Relaxed structures: RbMg2AsSe

One point defect at a time was put into strained RbMg2AsSe: As vacancy; Rb interstitial. The perfect cell has 25 atoms. Its lattice was held, and the atoms relaxed.

RbMg2AsSe (I-4m2), under -1% of biaxial strain in the (001) plane (on the ordered crystal's own axes), relaxed in PBEsol (VASP):
{"group": "I-4m2", "cell": {"a": 4.621, "c": 14.664}, "sites": [["As", "2b", 0, 0, 0.5], ["Mg", "4f", 0, 0.5, 0.5807], ["Rb", "2c", 0, 0.5, 0.25], ["Se", "2d", 0, 0.5, 0.75]]}

A neutral As vacancy in RbMg2AsSe (I-4m2), under -1% of biaxial strain in the (001) plane (on the ordered crystal's own axes), 25-atom cell, spin-polarized, relaxed in PBEsol (VASP):
24
Lattice="-9.2413 4.6207 0 4.6207 9.2413 0 2.3103 -6.931 -7.3322" pbc="T T T"
As -0.302 0.033 -7.279
As 0.296 4.584 -7.279
Mg -3.879 2.075 -6.33
Mg 3.873 2.543 -6.33
Mg -0.003 2.309 -6.087
Mg -4.52 -2.387 -6.042
Mg -0.106 -2.236 -6.042
Rb -6.934 -0.002 -4.495
Se -4.602 2.368 -3.931
Se -4.645 6.871 -3.931
Rb -2.241 -0.014 -3.596
Se -0.003 2.309 -3.614
Rb 2.236 4.632 -3.596
Se 0.017 -2.392 -3.502
Se -0.023 7.01 -3.502
Rb 2.3 -0.054 -3.141
Rb -2.306 4.672 -3.141
Mg -4.501 2.112 -1.405
Mg -4.746 7.127 -1.405
Mg -0.003 2.309 -1.141
Mg -0.375 7.666 -1.079
Mg -4.251 10.814 -1.079
As -2.318 2.486 -0.057
As -6.929 6.752 -0.057

A neutral Rb interstitial in RbMg2AsSe (I-4m2), under -1% of biaxial strain in the (001) plane (on the ordered crystal's own axes), 25-atom cell, spin-polarized, relaxed in PBEsol (VASP):
{"group": "I-4", "cell": {"a": 10.332, "c": 14.664}, "sites": [["As", "2a", 0, 0, 0], ["As", "8g", 0.1027, 0.7045, 0.5079], ["Mg", "4f", 0, 0.5, 0.5838], ["Mg", "8g", 0.081, 0.1736, 0.4173], ["Mg", "8g", 0.1194, 0.1922, 0.0765], ["Rb", "4f", 0, 0.5, 0.1483], ["Rb", "8g", 0.0987, 0.1984, 0.7763], ["Se", "2d", 0, 0.5, 0.75], ["Se", "8g", 0.0954, 0.2164, 0.2471]]}
